Relaxed structures from a DFT study of N on O's site in amorphous InGaZnO4 (cooled at 270 K/ps)

They can include metastable forms and reference structures, such as a clean host or a free molecule. Learned potentials proposed many of the starting structures, and made any amorphous part.

A periodic cell (Ga24In24NO95Zn24, charge -1), relaxed in HSE06:
168
Lattice="13.0541 0 0 0 13.0541 0 0 0 13.0541" pbc="T T T"
O 9.775 1.993 0.307
O 11.183 4.253 0.259
O 4.327 11.849 0.289
In 4.691 6.847 0.427
O 10.019 11.754 0.552
O 7.17 10.309 0.71
O 9.653 8.229 0.794
Zn 3.705 3.461 0.976
Zn 6.717 4.646 1.022
O 0.359 12.254 1.028
O 0.075 2.506 1.08
In 2.493 12.642 1.058
O 2.162 10.068 1.223
Ga 11.275 2.648 1.319
O 4.715 9.251 1.253
Zn 9.488 0.352 1.399
O 8.772 4.933 1.409
In 9.079 10.134 1.426
Ga 0.37 10.13 1.583
O 3.091 1.613 1.67
Zn 6.727 1.756 1.714
O 6.256 6.372 1.738
Zn 12.337 6.952 1.732
O 5.688 3.352 2.048
O 0.406 5.269 2.002
Zn 9.399 6.716 2.011
O 3.077 7.02 1.961
In 5.479 11.128 1.993
Ga 3.15 8.854 2.2
O 5.862 0.175 2.501
O 11.142 0.758 2.49
O 0.008 8.519 2.468
O 8.354 1.275 2.697
O 2.836 4.19 2.659
Ga 12.656 12.786 2.707
In 1.495 2.436 2.789
Ga 2.017 5.826 2.805
O 3.404 12.098 2.894
O 11 3.357 3.031
O 12.662 10.979 3.093
Zn 4.203 0.882 3.224
Zn 9.172 4.243 3.152
O 11.039 6.46 3.164
O 9.864 9.849 3.288
Ga 6.643 6.475 3.496
Zn 4.611 3.909 3.602
O 6.839 10.962 3.612
N 0.809 0.639 3.806
O 8.44 6.141 3.769
In 12.421 4.786 3.855
O 3.401 9.073 3.943
In 11.867 9.234 4.001
In 7.117 0.022 4.19
In 10.014 1.578 4.165
O 6.343 8.113 4.213
Zn 2.15 12.418 4.295
O 5.204 5.647 4.371
O 1.092 6.205 4.362
O 3.866 2.313 4.492
O 9.129 12.662 4.599
O 0.754 3.31 4.671
O 9.079 3.362 4.84
Ga 9.487 10.888 4.757
Ga 6.701 9.739 4.966
In 9.997 6.506 5.175
In 4.504 7.686 5.16
Zn 0.015 1.55 5.382
Zn 2.275 9.715 5.357
O 6.933 1.84 5.487
O 0.439 8.967 5.489
O 5.315 12.754 5.453
O 11.139 10.918 5.63
O 11.469 5.133 5.655
O 10.875 8.331 5.658
Ga 1.247 7.269 5.833
O 8.276 10.034 5.864
O 2.463 11.525 5.945
O 11.225 1.461 5.959
In 2.573 2.98 6.032
O 5.235 9.644 6.081
Ga 7.906 3.233 6.213
Zn 5.082 5.02 6.346
O 2.841 8.026 6.315
Ga 5.493 1.231 6.428
O 3.233 4.914 6.358
Zn 4.444 11.419 6.536
Zn 10.862 12.554 6.574
O 6.836 4.566 6.788
Zn 12.134 9.645 6.754
O 1.375 1.308 6.927
O 8.925 6.933 6.89
Zn 9.348 8.801 6.933
O 5.378 6.935 7.093
O 4.219 2.248 7.243
Zn 1.189 12.4 7.202
O 9.316 0.344 7.344
In 12.516 4.738 7.326
O 0.759 6.471 7.418
Ga 10.368 1.854 7.779
O 8.947 3.108 7.811
O 1.265 3.762 7.843
O 12.362 12.281 7.785
In 7.251 6.398 7.866
Zn 2.457 5.406 8.043
O 6.19 0.692 8.116
In 4.969 8.771 8.086
O 11.707 3.077 8.369
O 4.735 10.846 8.392
Zn 7.896 12.945 8.424
O 12.634 9.237 8.56
Ga 1.303 2.121 8.656
O 9.714 9.691 8.683
O 6.976 8.429 8.79
O 1.955 11.676 8.775
O 11.858 5.698 9.125
Zn 12.945 7.261 9.051
In 4.753 1.689 9.191
O 3.257 8.459 9.167
O 10.605 0.95 9.511
Ga 8.5 3.688 9.509
Ga 8.07 9.69 9.542
In 1.74 9.783 9.501
Ga 12.097 12.924 9.492
O 7.541 5.239 9.576
O 7.407 11.426 9.555
Ga 11.252 9.805 9.678
O 2.795 2.135 9.805
O 0.553 0.902 9.86
O 2.974 5.491 9.859
Ga 5.568 11.401 9.881
Ga 11.66 4.106 9.971
O 8.044 2.094 10.424
O 11.749 11.373 10.497
In 2.43 12.734 10.458
O 4.656 12.937 10.484
O 5.282 3.05 10.625
Zn 2.878 7.224 10.61
O 0.891 8.068 10.561
O 9.994 3.782 10.728
O 11.155 8.519 11.034
O 12.934 3.615 11.146
In 3.463 4 11.142
Zn 7.313 6.078 11.322
O 8.398 9.197 11.327
O 5.484 10.176 11.293
O 2.239 10.783 11.274
In 10.072 1.678 11.353
Ga 6.771 2.698 11.631
O 9.243 6.258 11.82
O 11.893 0.721 11.974
Ga 9.667 7.986 12.011
Ga 12.795 8.304 11.981
In 0.648 1.87 12.094
O 6.32 7.461 12.187
O 2.205 0.554 12.271
O 7.563 4.22 12.306
O 3.352 7.879 12.293
Ga 6.751 9.246 12.296
Zn 5.143 0.164 12.374
In 3.646 9.926 12.485
O 2.048 3.62 12.625
In 11.869 11.807 12.601
Ga 9.482 4.641 12.715
O 4.555 4.813 12.836
O 6.428 1.407 12.851
O 12.687 6.75 12.888
In 0.19 4.694 12.988
O 12.571 9.841 12.993
